Relaxed crystal structures

YBC (Cmcm), relaxed in r2SCAN+rVV10:
{"group": "Cmcm", "cell": {"a": 3.654, "b": 12.377, "c": 3.425}, "sites": [["Y", "4c", 0, 0.1472, 0.25], ["B", "4c", 0, 0.4599, 0.25], ["C", "4c", 0, 0.3408, 0.25]]}

ScBC (P-6m2), relaxed in r2SCAN+rVV10:
{"group": "P-6m2", "cell": {"a": 2.913, "c": 3.633}, "sites": [["Sc", "1a", 0, 0, 0], ["B", "1d", "1/3", "2/3", 0.5], ["C", "1f", "2/3", "1/3", 0.5]]}

LuBC (Cmcm), relaxed in r2SCAN+rVV10:
{"group": "Cmcm", "cell": {"a": 3.494, "b": 12.133, "c": 3.334}, "sites": [["Lu", "4c", 0, 0.1489, 0.25], ["B", "4c", 0, 0.4604, 0.25], ["C", "4c", 0, 0.3386, 0.25]]}

YBC (C2/m), relaxed in r2SCAN+rVV10:
{"group": "C2/m", "cell": {"a": 12.855, "b": 3.6, "c": 3.607, "beta": 85}, "sites": [["Y", "4i", 0.1499, 0, 0.2912], ["B", "4i", 0.4479, 0, 0.1415], ["C", "4i", 0.3366, 0, 0.2168]]}

YBC (C2/m), relaxed in r2SCAN+rVV10:
{"group": "C2/m", "cell": {"a": 5.081, "b": 5.13, "c": 6.695, "beta": 103.38}, "sites": [["Y", "4i", 0.3155, 0, 0.6957], ["B", "4i", 0.1024, 0, 0.1099], ["C", "4i", 0.1935, 0, 0.3283]]}

LaBC (C2/m), relaxed in r2SCAN+rVV10:
{"group": "C2/m", "cell": {"a": 13.467, "b": 3.897, "c": 3.932, "beta": 79.96}, "sites": [["La", "4i", 0.1458, 0, 0.3213], ["B", "4i", 0.4431, 0, 0.0986], ["C", "4i", 0.336, 0, 0.194]]}

LuBC (Cmcm), relaxed in PBE:
{"group": "Cmcm", "cell": {"a": 3.518, "b": 12.168, "c": 3.346}, "sites": [["Lu", "4c", 0, 0.1486, 0.25], ["B", "4c", 0, 0.4608, 0.25], ["C", "4c", 0, 0.3387, 0.25]]}

YbBC (P-6m2), relaxed in r2SCAN+rVV10:
{"group": "P-6m2", "cell": {"a": 2.971, "c": 3.94}, "sites": [["Yb", "1a", 0, 0, 0], ["B", "1d", "1/3", "2/3", 0.5], ["C", "1f", "2/3", "1/3", 0.5]]}

ScAlC (Cmcm), relaxed in r2SCAN+rVV10:
{"group": "Cmcm", "cell": {"a": 3.254, "b": 11.15, "c": 4.668}, "sites": [["Sc", "4c", 0, 0.1821, 0.25], ["Al", "4c", 0, 0.4321, 0.25], ["C", "4c", 0, 0.8234, 0.25]]}
